Relaxed structures from a DFT study of interstitial H in amorphous Ga-Zn oxide (Ga:Zn = 1:5)

They can include metastable forms and reference structures, such as a clean host or a free molecule. Learned potentials proposed many of the starting structures, and made any amorphous part.

A periodic cell (Ga12HO78Zn60, charge +1), relaxed in r2SCAN:
151
Lattice="12.2873 0 0 0 12.2873 0 0 0 12.2873" pbc="T T T"
Zn 10.19 3.351 0.059
Zn 11.387 5.905 0.097
O 7.107 8.649 0.108
Zn 8.407 0.638 0.233
O 9.774 7.089 0.345
Zn 11.483 0.641 0.41
Zn 2.357 11.98 0.374
O 0.997 6.243 0.45
O 4.943 10.977 0.586
Zn 3.822 9.555 0.767
O 3.6 1.138 0.959
O 8.796 2.366 1.003
Zn 8.76 5.553 1.127
O 4.183 5.997 1.084
O 12.228 8.844 1.122
O 1.643 3.424 1.214
Zn 2.429 5.173 1.347
Zn 9.187 10.261 1.339
O 7.682 11.528 1.388
O 10.621 11.512 1.444
O 10.65 4.712 1.501
Zn 1.394 7.64 1.706
Zn 5.576 4.705 1.793
Zn 10.654 7.92 1.884
O 7.161 6.015 2.01
Zn 7.166 8.034 1.976
O 2.963 8.581 2.056
Zn 12.137 10.495 2.124
O 1.61 11.377 2.104
Zn 4.62 12.142 2.058
O 11.77 1.551 2.197
Zn 12.159 3.449 2.209
Zn 2.878 2.348 2.297
O 8.986 8.783 2.595
Zn 4.24 7.175 2.735
O 5.575 8.587 2.849
Zn 8.571 2.628 2.953
O 4.298 3.523 2.995
Zn 10.418 0.261 3.138
O 5.888 0.907 3.074
O 2.366 6.18 3.161
Ga 7.331 12.039 3.183
Zn 0.819 0.486 3.259
Zn 2.381 9.993 3.283
O 6.965 3.616 3.462
O 11.111 7.011 3.579
O 8.716 0.796 3.71
Zn 10.556 5.131 3.692
O 3.948 11.124 3.704
O 0.239 4.44 3.842
Ga 5.584 2.51 3.92
O 11.792 11.375 3.895
O 2.23 1.585 4
Zn 7.035 5.537 3.982
O 9.992 3.351 4.061
Zn 3.51 4.924 4.185
Zn 0.696 6.403 4.156
Ga 5.201 9.79 4.159
O 5.123 6.019 4.331
Zn 9.437 7.997 4.331
O 6.838 10.678 4.356
O 1.389 8.922 4.537
Zn 1.157 3.075 4.843
O 8.585 6.303 4.79
Zn 3.119 0.127 5.059
Zn 0.347 10.307 5.305
Ga 10.354 2.462 5.585
O 4.48 8.847 5.587
O 5.043 2.079 5.668
O 2.684 4.071 5.734
Zn 4.957 6.974 6.011
O 1.272 12.04 6.002
O 12.143 2.343 6.103
O 0.652 6.521 6.104
Zn 2.315 8.241 6.099
O 9.086 8.875 6.126
Zn 7.58 10.199 6.053
O 10.18 0.649 6.239
O 8.804 2.829 6.615
Zn 8.203 6.777 6.617
O 4.172 11.599 6.608
Ga 3.781 2.956 6.728
Ga 11.897 0.193 6.826
Zn 5.627 0.518 6.779
Zn 11.298 6.519 6.866
O 11.615 10.587 6.945
O 7.379 12.044 6.969
Zn 1.896 5.372 7.058
O 3.261 6.776 7.126
Ga 8.661 1.03 7.247
O 6.413 6.619 7.265
Zn 4.653 9.783 7.321
Ga 10.209 9.553 7.448
Zn 2.377 11.424 7.479
O 2.669 1.781 7.592
O 9.696 5.823 7.589
O 6.632 9.412 7.614
O 2.067 9.496 7.563
Zn 0.82 2.472 7.844
Ga 9.111 4.03 8.016
O 11.19 8.114 8.123
O 4.518 3.819 8.186
Zn 5.925 5.071 8.361
O 12.111 0.869 8.597
O 1.272 4.237 8.566
Zn 0.514 9.155 8.636
H 5.435 2.32 8.681
O 10.617 3.325 8.741
O 5.481 1.335 8.802
O 9.427 10.523 8.809
Zn 7.493 10.588 8.785
O 7.592 4.268 8.934
Zn 6.203 7.875 8.894
Zn 3.23 7.377 8.993
O 8.543 1.29 9.058
O 4.457 8.906 9.123
Zn 3.417 1.187 9.315
Zn 10.301 6.891 9.386
O 2.614 11.735 9.389
Zn 3.055 4.103 9.521
Zn 10.495 1.678 9.76
Zn 11.941 4.258 9.755
Ga 6.976 0.858 9.932
O 8.542 7.41 9.927
Zn 0.771 12.103 9.978
O 5.918 6.286 10.066
O 1.585 8.285 10.077
Zn 3.128 9.937 10.054
O 12.019 10.418 10.199
Zn 7.75 5.613 10.344
O 3.104 5.865 10.311
O 11.682 6.044 10.431
O 6.94 11.363 10.383
Ga 10.23 10.904 10.453
O 3.089 2.529 10.702
Zn 1.338 6.523 10.834
O 10.056 0.356 11.192
O 11.732 2.971 11.272
Zn 4.744 5.764 11.513
O 6.667 1.529 11.589
Ga 8.673 8.198 11.577
Zn 0.671 9.36 11.615
O 0.883 0.595 11.747
O 8.668 4.595 11.693
O 9.534 9.802 11.713
Zn 1.362 2.501 11.787
O 2.424 10.204 11.826
Zn 4.631 2.231 12.011
Zn 7.335 3.276 12.094
Zn 6.609 10.528 12.133
O 5.523 3.941 12.256

A periodic cell (Ga12HO78Zn60, charge +1), relaxed in HSE06:
151
Lattice="12.2873 0 0 0 12.2873 0 0 0 12.2873" pbc="T T T"
Zn 10.172 3.355 0.055
Zn 11.396 5.912 0.09
O 7.127 8.659 0.117
Zn 8.394 0.648 0.235
Zn 11.482 0.629 0.398
O 1.003 6.252 0.448
O 9.786 7.09 0.358
Zn 2.358 11.973 0.371
O 4.948 10.956 0.608
Zn 3.811 9.541 0.741
O 3.61 1.126 0.955
O 8.786 2.37 1.011
Zn 8.759 5.562 1.112
O 4.186 5.997 1.091
O 12.238 8.834 1.14
O 1.675 3.417 1.189
Zn 2.427 5.181 1.344
Zn 9.178 10.265 1.333
O 7.682 11.536 1.392
O 10.626 11.499 1.437
O 10.667 4.701 1.487
Zn 1.401 7.631 1.732
Zn 5.572 4.707 1.796
Zn 10.659 7.918 1.905
O 7.165 6.012 2.012
Zn 7.172 8.035 1.982
O 2.975 8.579 2.055
Zn 12.14 10.496 2.123
O 1.617 11.364 2.099
Zn 4.627 12.136 2.062
O 11.775 1.542 2.18
Zn 12.2 3.427 2.158
Zn 2.895 2.341 2.288
O 9 8.789 2.597
Zn 4.248 7.18 2.735
O 5.589 8.581 2.873
Zn 8.565 2.621 2.971
O 4.297 3.521 3.001
Zn 10.421 0.258 3.12
O 5.89 0.906 3.084
Zn 0.82 0.477 3.239
O 2.337 6.187 3.152
Ga 7.331 12.04 3.187
Zn 2.397 9.986 3.28
O 6.958 3.615 3.467
Zn 10.615 5.08 3.621
O 11.096 6.975 3.586
O 8.721 0.784 3.704
O 3.954 11.12 3.713
O 0.266 4.394 3.805
Ga 5.583 2.512 3.919
O 11.794 11.381 3.891
O 2.231 1.572 3.984
Zn 7.016 5.538 3.982
O 9.983 3.351 4.079
Zn 3.494 4.927 4.171
Zn 0.682 6.357 4.175
Ga 5.208 9.791 4.164
O 5.097 6.022 4.33
Zn 9.413 7.986 4.335
O 6.835 10.685 4.359
O 1.4 8.949 4.556
Zn 1.166 3.049 4.847
O 8.501 6.359 4.825
Zn 3.117 0.12 5.059
Zn 0.341 10.328 5.304
Ga 10.357 2.472 5.599
O 4.484 8.855 5.594
O 5.051 2.095 5.668
O 2.686 4.069 5.729
Zn 4.94 6.973 6.013
O 1.266 12.056 6.008
O 12.14 2.355 6.108
O 0.613 6.474 6.101
Zn 2.342 8.283 6.106
O 9.103 8.909 6.125
Zn 7.594 10.213 6.053
O 10.184 0.665 6.249
O 8.807 2.834 6.623
Zn 8.168 6.785 6.649
O 4.178 11.604 6.616
Ga 3.788 2.966 6.721
Ga 11.894 0.198 6.832
Zn 5.628 0.53 6.773
Zn 11.264 6.535 6.862
O 11.614 10.6 6.948
Zn 1.882 5.369 7.049
O 7.383 12.059 6.965
O 3.235 6.784 7.122
Ga 8.661 1.04 7.245
O 6.377 6.624 7.287
Zn 4.685 9.794 7.322
Ga 10.214 9.567 7.448
Zn 2.379 11.429 7.471
O 2.68 1.787 7.577
O 9.673 5.829 7.6
O 6.648 9.419 7.624
O 2.058 9.508 7.589
Zn 0.833 2.467 7.836
Ga 9.102 4.035 8.02
O 11.182 8.121 8.119
O 4.519 3.816 8.182
Zn 5.92 5.071 8.384
O 12.114 0.874 8.596
O 1.271 4.23 8.569
Zn 0.503 9.151 8.65
H 5.434 2.324 8.674
O 10.601 3.332 8.747
O 5.489 1.345 8.797
O 9.441 10.524 8.817
Zn 7.514 10.605 8.783
O 7.589 4.268 8.939
Zn 6.177 7.877 8.901
Zn 3.219 7.378 8.99
O 8.542 1.284 9.053
O 4.449 8.904 9.117
Zn 3.43 1.188 9.293
Zn 10.309 6.894 9.386
O 2.608 11.748 9.382
Zn 3.054 4.097 9.511
Zn 10.495 1.674 9.749
Zn 11.934 4.248 9.755
Ga 6.976 0.862 9.925
O 8.562 7.403 9.955
Zn 3.102 9.943 10.017
Zn 0.769 12.1 9.977
O 5.921 6.29 10.083
O 1.577 8.277 10.081
O 12.019 10.417 10.211
Zn 7.753 5.617 10.339
O 3.106 5.859 10.307
O 11.688 6.035 10.426
O 6.93 11.372 10.376
Ga 10.234 10.903 10.46
O 3.095 2.519 10.689
Zn 1.345 6.514 10.834
O 10.054 0.352 11.189
O 11.727 2.966 11.277
Zn 4.74 5.757 11.518
O 6.671 1.532 11.576
Ga 8.687 8.198 11.592
Zn 0.677 9.356 11.625
O 0.886 0.588 11.745
O 8.658 4.594 11.697
O 9.542 9.799 11.713
Zn 1.368 2.487 11.773
O 2.432 10.201 11.808
Zn 4.628 2.228 12.001
Zn 7.328 3.274 12.105
Zn 6.605 10.533 12.13
O 5.518 3.935 12.268

A periodic cell (Ga12HO78Zn60, charge -1), relaxed in r2SCAN:
151
Lattice="12.2873 0 0 0 12.2873 0 0 0 12.2873" pbc="T T T"
Zn 11.355 5.825 0.12
Zn 8.318 0.717 0.244
O 9.782 7.106 0.171
Zn 9.889 3.416 0.341
O 5.024 10.962 0.337
Zn 11.333 0.624 0.394
O 0.925 6.318 0.465
Zn 2.143 12.026 0.606
O 11.536 2.54 0.718
Zn 3.823 9.64 0.676
O 2.29 3.423 0.791
O 4.107 6.16 0.904
O 3.518 1.068 1.02
Zn 8.596 5.699 0.954
O 12.205 8.921 1.077
O 8.456 2.422 1.207
Zn 2.346 5.232 1.313
Zn 9.254 10.363 1.321
O 7.68 11.548 1.397
Zn 5.415 4.848 1.62
O 10.355 4.962 1.587
Zn 10.645 7.876 1.742
O 10.624 11.693 1.672
Zn 1.329 7.716 1.79
Zn 4.841 12.19 1.764
O 7.018 6.007 1.913
Zn 7.214 8.063 1.869
O 2.914 8.719 1.968
Zn 2.855 2.398 2.342
Zn 12.008 10.428 2.286
O 9.003 8.783 2.437
O 1.339 11.497 2.425
Zn 11.625 3.14 2.568
Zn 4.192 7.268 2.587
O 5.58 8.615 2.639
O 4.425 3.585 2.898
O 5.877 0.922 3.075
Zn 8.579 2.624 3.144
O 2.378 6.277 3.068
Ga 7.339 12.054 3.194
Zn 2.457 10.101 3.285
O 0.753 4.145 3.358
O 11.206 7.073 3.477
O 4.121 11.115 3.452
Zn 10.023 5.47 3.605
Zn 10.346 12.127 3.673
O 11.579 1.387 3.795
Zn 0.953 0.422 3.93
O 8.674 0.771 3.877
Ga 5.654 2.581 3.895
O 7.1 3.639 3.872
O 10.14 3.561 3.936
Zn 6.972 5.598 3.899
Zn 0.593 6.024 3.947
Ga 5.277 9.747 4.018
O 11.011 10.273 4.041
O 2.514 1.579 4.053
Zn 3.531 4.978 4.06
O 5.097 6.124 4.205
Zn 9.845 8.547 4.229
O 6.928 10.576 4.247
O 8.593 6.452 4.528
O 1.467 8.987 4.461
Zn 3.861 0.311 4.743
Zn 1.325 3.07 4.837
Ga 10.701 2.355 5.29
Zn 0.219 10.095 5.318
O 4.538 8.856 5.458
O 5.046 1.95 5.58
O 2.853 4.077 5.625
O 0.979 11.992 5.821
O 0.723 6.391 5.865
Zn 4.997 6.994 5.931
Zn 2.365 8.253 5.968
Zn 7.592 10.126 5.992
O 10.342 0.529 6.129
O 9.12 8.795 6.125
O 12.239 2.836 6.16
O 9.122 2.765 6.426
Zn 8.307 6.776 6.409
O 4.242 11.578 6.399
Ga 3.845 2.892 6.677
Zn 11.433 6.394 6.746
O 7.488 11.979 6.739
Zn 5.707 0.435 6.912
Zn 2.03 5.366 6.911
Ga 8.736 1.001 6.96
O 3.287 6.866 7.047
Ga 11.83 12.226 6.993
O 6.503 6.6 7.104
O 11.67 10.368 7.098
Zn 4.517 9.768 7.241
Zn 2.433 11.65 7.201
O 2.71 1.656 7.446
O 9.792 5.756 7.405
O 2.16 9.625 7.38
Ga 10.216 9.327 7.522
O 6.568 9.415 7.535
Zn 0.912 2.416 7.78
Ga 9.231 3.969 7.842
O 4.406 4 8.007
O 11.332 7.948 8.084
Zn 5.976 4.997 8.185
O 1.339 4.273 8.367
Zn 0.614 9.246 8.532
O 12.093 0.863 8.579
O 5.511 0.99 8.73
O 7.677 4.29 8.696
Zn 6.151 7.84 8.737
Zn 7.486 10.527 8.709
O 8.566 1.181 8.786
O 9.428 10.359 8.803
Zn 3.204 7.412 8.94
O 10.507 3.397 9.024
O 4.424 8.939 9.096
Zn 3.647 1.135 9.231
O 2.576 11.754 9.209
Zn 10.397 6.735 9.318
Zn 3.038 4.1 9.442
Zn 10.321 1.593 9.592
Zn 12.126 4.229 9.628
Ga 7 0.807 9.769
O 8.656 7.367 9.807
O 5.952 6.261 9.913
O 1.594 8.361 10.033
Zn 3.107 10.05 10.023
Zn 0.856 12.171 10.018
O 12.028 10.479 10.143
Zn 7.806 5.567 10.163
O 3.049 5.901 10.221
O 11.732 5.928 10.447
Ga 10.225 10.921 10.397
O 7.225 11.322 10.352
O 3.01 2.466 10.45
H 0.265 2.947 10.521
Zn 1.331 6.597 10.854
O 10.045 0.371 11.112
O 6.953 1.511 11.411
Zn 4.714 5.836 11.355
Ga 8.742 8.243 11.423
O 8.534 4.542 11.643
Zn 0.64 9.443 11.588
O 9.616 9.837 11.725
O 0.796 0.605 11.803
O 2.357 10.358 11.831
Zn 1.063 2.582 11.872
Zn 6.712 10.473 12.005
Zn 3.971 2.596 12.104
Zn 7.12 3.264 12.064
O 5.347 3.965 12.143
O 7.155 8.595 12.244

A periodic cell (Ga12HO78Zn60, charge -1), relaxed in HSE06:
151
Lattice="12.2873 0 0 0 12.2873 0 0 0 12.2873" pbc="T T T"
Zn 11.352 5.832 0.114
O 9.784 7.114 0.173
Zn 8.281 0.726 0.272
Zn 11.322 0.623 0.38
Zn 9.868 3.413 0.378
O 5.033 10.943 0.372
O 0.923 6.319 0.455
Zn 2.144 12.027 0.6
O 11.52 2.534 0.73
Zn 3.813 9.628 0.654
O 2.286 3.42 0.794
Zn 8.593 5.706 0.94
O 4.105 6.162 0.904
O 3.521 1.065 1.019
O 12.209 8.921 1.076
O 8.433 2.426 1.226
Zn 2.342 5.233 1.304
Zn 9.243 10.366 1.31
O 7.676 11.55 1.412
Zn 5.41 4.854 1.615
O 10.346 4.97 1.583
Zn 10.643 7.882 1.745
O 10.622 11.688 1.663
Zn 1.334 7.713 1.778
Zn 4.833 12.187 1.775
O 7.019 6.006 1.914
Zn 7.206 8.067 1.871
O 2.914 8.719 1.963
Zn 2.871 2.393 2.342
Zn 12.009 10.434 2.277
O 9.004 8.788 2.435
O 1.341 11.494 2.425
Zn 11.627 3.125 2.582
Zn 4.186 7.268 2.585
O 5.582 8.603 2.668
O 4.429 3.584 2.9
O 5.876 0.92 3.085
O 2.364 6.275 3.057
Zn 8.568 2.617 3.169
Ga 7.332 12.051 3.202
Zn 2.457 10.097 3.275
O 0.758 4.132 3.355
O 11.201 7.067 3.473
O 4.121 11.111 3.468
Zn 10.013 5.465 3.6
Zn 10.347 12.13 3.653
O 11.583 1.378 3.801
Zn 0.959 0.417 3.935
O 8.67 0.757 3.882
Ga 5.649 2.579 3.896
O 10.142 3.55 3.939
O 7.091 3.632 3.891
Zn 6.962 5.591 3.895
Zn 0.59 6.01 3.95
Zn 3.524 4.979 4.049
Ga 5.274 9.747 4.026
O 11.019 10.276 4.034
O 2.516 1.571 4.053
O 5.086 6.12 4.21
Zn 9.857 8.553 4.22
O 6.917 10.581 4.256
O 8.585 6.433 4.533
O 1.488 9.004 4.487
Zn 3.866 0.31 4.754
Zn 1.329 3.066 4.838
Ga 10.706 2.347 5.292
Zn 0.217 10.101 5.313
O 4.549 8.862 5.476
O 5.046 1.955 5.579
O 2.855 4.077 5.617
O 0.984 11.989 5.828
O 0.691 6.345 5.86
Zn 4.991 6.987 5.935
Zn 2.42 8.31 5.985
Zn 7.597 10.12 5.989
O 10.345 0.533 6.138
O 9.131 8.8 6.117
O 12.245 2.811 6.155
O 9.126 2.76 6.429
Zn 8.305 6.765 6.407
O 4.254 11.582 6.416
Ga 3.847 2.901 6.669
Zn 11.419 6.398 6.755
O 7.496 11.978 6.754
Zn 5.714 0.456 6.912
Zn 2.024 5.369 6.894
Ga 8.743 1.002 6.962
O 3.278 6.871 7.046
Ga 11.834 12.224 6.988
O 6.501 6.603 7.105
O 11.665 10.371 7.092
Zn 2.442 11.64 7.209
Zn 4.575 9.783 7.255
O 2.723 1.665 7.438
O 9.781 5.751 7.415
O 2.156 9.633 7.421
Ga 10.218 9.334 7.513
O 6.595 9.418 7.549
Zn 0.925 2.413 7.773
Ga 9.228 3.963 7.843
O 4.409 4.009 7.989
O 11.32 7.953 8.08
Zn 5.982 4.999 8.19
O 1.334 4.273 8.359
Zn 0.598 9.243 8.543
O 12.099 0.856 8.57
O 5.526 1.014 8.725
O 7.678 4.282 8.694
Zn 6.163 7.839 8.741
Zn 7.521 10.585 8.676
O 8.57 1.172 8.783
O 9.447 10.359 8.803
Zn 3.206 7.416 8.938
O 10.502 3.392 9.017
O 4.434 8.935 9.097
Zn 3.658 1.145 9.22
O 2.58 11.771 9.213
Zn 10.394 6.741 9.319
Zn 3.036 4.1 9.421
Zn 10.33 1.585 9.577
Zn 12.118 4.229 9.613
Ga 7.002 0.818 9.768
O 8.658 7.362 9.824
O 5.954 6.259 9.915
O 1.59 8.355 10.038
Zn 3.093 10.052 9.988
Zn 0.857 12.177 10.018
O 12.033 10.479 10.146
Zn 7.803 5.561 10.158
O 3.05 5.899 10.214
O 7.189 11.33 10.332
O 3.026 2.474 10.437
O 11.729 5.923 10.441
Ga 10.236 10.918 10.397
H 0.266 2.947 10.522
Zn 1.33 6.586 10.843
O 10.054 0.363 11.098
Zn 4.707 5.824 11.35
O 6.961 1.519 11.404
Ga 8.742 8.245 11.429
O 8.527 4.542 11.644
Zn 0.653 9.444 11.586
O 9.607 9.84 11.713
O 0.792 0.602 11.806
O 2.368 10.359 11.816
Zn 1.037 2.579 11.9
Zn 6.697 10.471 11.98
Zn 3.954 2.603 12.098
Zn 7.114 3.268 12.056
O 5.343 3.965 12.149
O 7.16 8.6 12.246

A periodic cell (Ga12HO78Zn60, charge +1), relaxed in r2SCAN:
151
Lattice="12.2873 0 0 0 12.2873 0 0 0 12.2873" pbc="T T T"
Zn 10.151 3.325 0.047
Zn 8.316 0.62 0.086
Zn 11.35 5.896 0.063
O 7.094 8.639 0.09
Zn 11.456 0.658 0.329
O 9.744 7.083 0.32
Zn 2.372 12.001 0.316
O 0.951 6.277 0.436
O 4.944 10.959 0.646
Zn 3.783 9.554 0.729
O 3.606 1.151 0.928
O 8.736 2.328 0.952
O 4.151 6.053 1.048
Zn 8.729 5.551 1.107
O 12.229 8.865 1.1
O 1.604 3.473 1.157
Zn 2.403 5.216 1.297
Zn 9.211 10.271 1.281
O 7.703 11.528 1.35
O 10.665 11.495 1.387
O 10.603 4.715 1.469
Zn 1.383 7.663 1.698
Zn 5.532 4.764 1.752
Zn 10.646 7.935 1.838
O 7.131 6.007 2.005
Zn 7.151 8.048 1.967
O 11.723 1.596 2.096
O 2.943 8.621 2.07
Zn 12.189 10.518 2.086
O 1.672 11.404 2.084
Zn 4.59 12.16 2.069
Zn 2.881 2.425 2.193
Zn 12.117 3.497 2.178
O 8.975 8.796 2.551
Zn 4.218 7.206 2.727
O 5.557 8.616 2.844
Zn 8.558 2.611 2.907
O 4.322 3.547 2.945
Zn 10.409 0.267 3.048
O 5.911 0.907 3.016
Zn 0.792 0.557 3.109
O 2.357 6.188 3.135
Ga 7.351 12.029 3.141
Zn 2.421 10.042 3.308
O 11.113 7.049 3.543
O 6.997 3.579 3.578
O 8.73 0.788 3.679
Zn 10.478 5.172 3.706
O 0.172 4.495 3.816
O 3.949 11.211 3.848
O 11.822 11.442 3.842
O 2.139 1.708 3.87
Ga 5.572 2.495 3.867
O 10 3.335 3.998
Zn 7.03 5.516 3.971
Zn 0.679 6.423 4.124
Zn 3.506 4.931 4.152
Ga 5.226 9.816 4.169
O 5.119 6.027 4.304
Zn 9.454 8.032 4.293
O 6.861 10.685 4.337
O 1.416 8.951 4.536
O 8.633 6.283 4.72
Zn 1.097 3.144 4.805
Zn 3.023 0.333 4.944
Zn 0.341 10.341 5.222
Ga 10.337 2.422 5.512
O 4.848 1.929 5.551
O 4.542 8.861 5.597
O 2.654 4.068 5.671
O 1.369 12.051 5.937
Zn 4.957 6.949 6
O 12.141 2.295 6.051
O 0.696 6.552 6.082
Zn 2.249 8.224 6.125
O 9.134 8.914 6.062
Zn 7.616 10.22 6.055
O 10.194 0.624 6.193
O 8.818 2.809 6.569
Zn 8.22 6.733 6.555
Ga 3.742 2.954 6.704
Ga 11.941 0.242 6.756
Zn 5.761 0.679 6.761
Zn 11.339 6.542 6.847
O 11.675 10.627 6.884
O 7.426 12.046 6.872
Zn 1.948 5.372 7.036
O 3.276 6.809 7.116
O 4.37 11.473 7.057
Ga 8.702 1.008 7.236
O 6.444 6.594 7.226
Zn 4.772 9.544 7.39
Ga 10.252 9.6 7.382
Zn 2.328 11.367 7.444
O 9.729 5.826 7.537
O 2.649 1.763 7.551
O 2.084 9.465 7.611
O 6.763 9.361 7.669
Zn 0.812 2.488 7.828
O 4.359 4.029 8.031
Ga 9.135 4.023 7.952
H 4.518 11.809 7.968
O 11.186 8.14 8.09
Zn 5.93 5.003 8.315
O 12.123 0.873 8.546
O 1.241 4.257 8.528
O 5.413 1.025 8.709
O 10.629 3.31 8.69
Zn 0.507 9.141 8.662
O 9.472 10.561 8.749
O 7.625 4.292 8.866
Zn 6.345 7.801 8.924
Zn 7.533 10.556 8.867
O 8.506 1.293 9.028
Zn 3.293 7.316 9.018
O 4.518 8.827 9.199
Zn 3.527 1.226 9.266
Zn 10.262 6.911 9.333
O 2.631 11.749 9.338
Zn 3.032 4.101 9.487
Zn 10.461 1.674 9.712
Zn 11.914 4.27 9.729
Ga 6.861 0.852 9.819
O 8.49 7.413 9.893
Zn 0.801 12.128 9.931
O 5.911 6.217 10.036
Zn 3.1 9.918 9.975
O 1.585 8.282 10.088
O 12.039 10.437 10.173
Zn 7.745 5.574 10.322
O 3.068 5.845 10.325
O 11.639 6.059 10.395
Ga 10.242 10.907 10.415
O 7.134 11.392 10.478
O 3.068 2.537 10.664
Zn 1.302 6.524 10.816
O 10.056 0.357 11.145
O 11.699 2.985 11.245
O 6.592 1.55 11.493
Zn 4.727 5.748 11.486
Ga 8.656 8.196 11.553
Zn 0.675 9.377 11.598
O 0.885 0.61 11.709
Zn 1.337 2.521 11.739
O 8.64 4.581 11.68
O 9.572 9.771 11.665
O 2.436 10.225 11.777
Zn 4.63 2.221 11.935
Zn 7.295 3.265 12.062
Zn 6.591 10.522 12.147
O 5.492 3.952 12.25

A periodic cell (Ga12HO78Zn60, charge +1), relaxed in HSE06:
151
Lattice="12.2873 0 0 0 12.2873 0 0 0 12.2873" pbc="T T T"
Zn 10.139 3.326 0.047
Zn 8.308 0.633 0.099
Zn 11.359 5.908 0.053
O 7.111 8.643 0.095
Zn 11.461 0.639 0.323
O 9.757 7.084 0.332
Zn 2.375 11.989 0.317
O 0.957 6.283 0.431
Zn 3.785 9.54 0.715
O 4.952 10.94 0.662
O 3.619 1.137 0.919
O 8.725 2.337 0.962
O 1.648 3.463 1.127
Zn 8.727 5.558 1.084
O 4.156 6.048 1.057
O 12.235 8.85 1.126
Zn 2.402 5.223 1.29
Zn 9.202 10.274 1.281
O 7.704 11.538 1.355
O 10.669 11.482 1.389
O 10.624 4.707 1.458
Zn 5.531 4.757 1.749
Zn 1.389 7.653 1.725
Zn 10.646 7.927 1.869
O 7.135 6.003 1.996
Zn 7.158 8.049 1.971
O 11.726 1.587 2.08
Zn 12.176 3.47 2.108
O 2.955 8.617 2.068
Zn 12.186 10.513 2.097
O 1.671 11.387 2.08
Zn 4.606 12.156 2.066
Zn 2.905 2.413 2.183
O 8.987 8.798 2.552
Zn 4.226 7.209 2.725
Zn 8.549 2.61 2.927
O 5.569 8.613 2.855
Zn 10.41 0.264 3.038
O 5.909 0.915 3.028
O 4.318 3.546 2.95
Zn 0.791 0.547 3.085
O 2.322 6.197 3.122
Ga 7.347 12.037 3.144
Zn 2.434 10.03 3.305
O 6.985 3.591 3.571
Zn 10.562 5.105 3.601
O 11.083 6.998 3.561
O 8.732 0.782 3.673
O 0.214 4.436 3.767
O 3.956 11.202 3.845
O 11.824 11.455 3.844
O 2.147 1.687 3.85
Ga 5.572 2.504 3.871
O 9.986 3.339 4.025
Zn 6.999 5.53 3.959
Zn 3.481 4.933 4.133
Zn 0.66 6.37 4.14
Ga 5.234 9.813 4.17
O 5.08 6.034 4.3
Zn 9.416 8.033 4.314
O 6.853 10.697 4.33
O 1.409 8.981 4.551
Zn 1.112 3.106 4.804
O 8.507 6.373 4.772
Zn 3.009 0.306 4.926
Zn 0.332 10.37 5.231
Ga 10.344 2.432 5.53
O 4.878 1.97 5.562
O 4.547 8.87 5.599
O 2.649 4.067 5.665
O 1.375 12.068 5.947
Zn 4.924 6.951 5.999
O 9.203 9.052 6.009
Zn 7.648 10.256 6.041
O 12.143 2.302 6.062
O 0.658 6.523 6.078
Zn 2.233 8.238 6.131
O 10.207 0.639 6.207
O 8.827 2.812 6.582
Zn 8.141 6.631 6.607
Ga 3.745 2.967 6.696
Ga 11.952 0.262 6.771
Zn 5.761 0.695 6.764
Zn 11.296 6.578 6.83
O 11.713 10.656 6.922
O 7.43 12.073 6.851
Zn 1.924 5.366 7.027
O 3.238 6.811 7.109
O 4.373 11.481 7.06
Ga 8.706 1.013 7.235
O 6.372 6.587 7.264
Zn 4.815 9.562 7.381
Ga 10.271 9.644 7.375
Zn 2.336 11.351 7.438
O 2.66 1.775 7.538
O 9.709 5.82 7.545
O 2.075 9.459 7.632
O 6.789 9.355 7.663
Zn 0.83 2.49 7.83
O 4.347 4.026 8.033
Ga 9.131 4.014 7.968
H 4.525 11.824 7.963
O 11.171 8.158 8.076
Zn 5.907 4.996 8.361
O 1.232 4.257 8.536
O 12.132 0.886 8.556
O 5.419 1.016 8.71
O 10.616 3.31 8.708
Zn 0.492 9.147 8.677
O 9.493 10.575 8.759
O 7.621 4.3 8.864
Zn 6.304 7.802 8.936
Zn 7.562 10.537 8.869
O 8.507 1.284 9.024
Zn 3.265 7.332 9.003
Zn 3.531 1.226 9.245
O 4.513 8.828 9.185
Zn 10.272 6.926 9.327
O 2.627 11.753 9.33
Zn 3.022 4.103 9.483
Zn 10.464 1.662 9.707
Zn 11.904 4.264 9.737
Ga 6.866 0.837 9.813
O 8.512 7.411 9.918
Zn 0.802 12.12 9.933
Zn 3.089 9.922 9.954
O 5.92 6.218 10.064
O 1.576 8.28 10.091
O 12.039 10.436 10.194
Zn 7.755 5.583 10.316
O 3.072 5.849 10.318
O 11.643 6.059 10.386
Ga 10.247 10.907 10.428
O 7.115 11.379 10.463
O 3.076 2.53 10.649
Zn 1.308 6.521 10.814
O 10.056 0.355 11.149
O 11.704 2.987 11.261
O 6.603 1.545 11.479
Zn 4.72 5.743 11.492
Ga 8.67 8.196 11.568
Zn 0.685 9.372 11.614
O 0.891 0.599 11.71
Zn 1.349 2.503 11.721
O 8.637 4.576 11.677
O 9.572 9.771 11.666
O 2.448 10.215 11.767
Zn 4.634 2.214 11.922
Zn 7.29 3.26 12.061
Zn 6.593 10.524 12.146
O 5.489 3.942 12.254
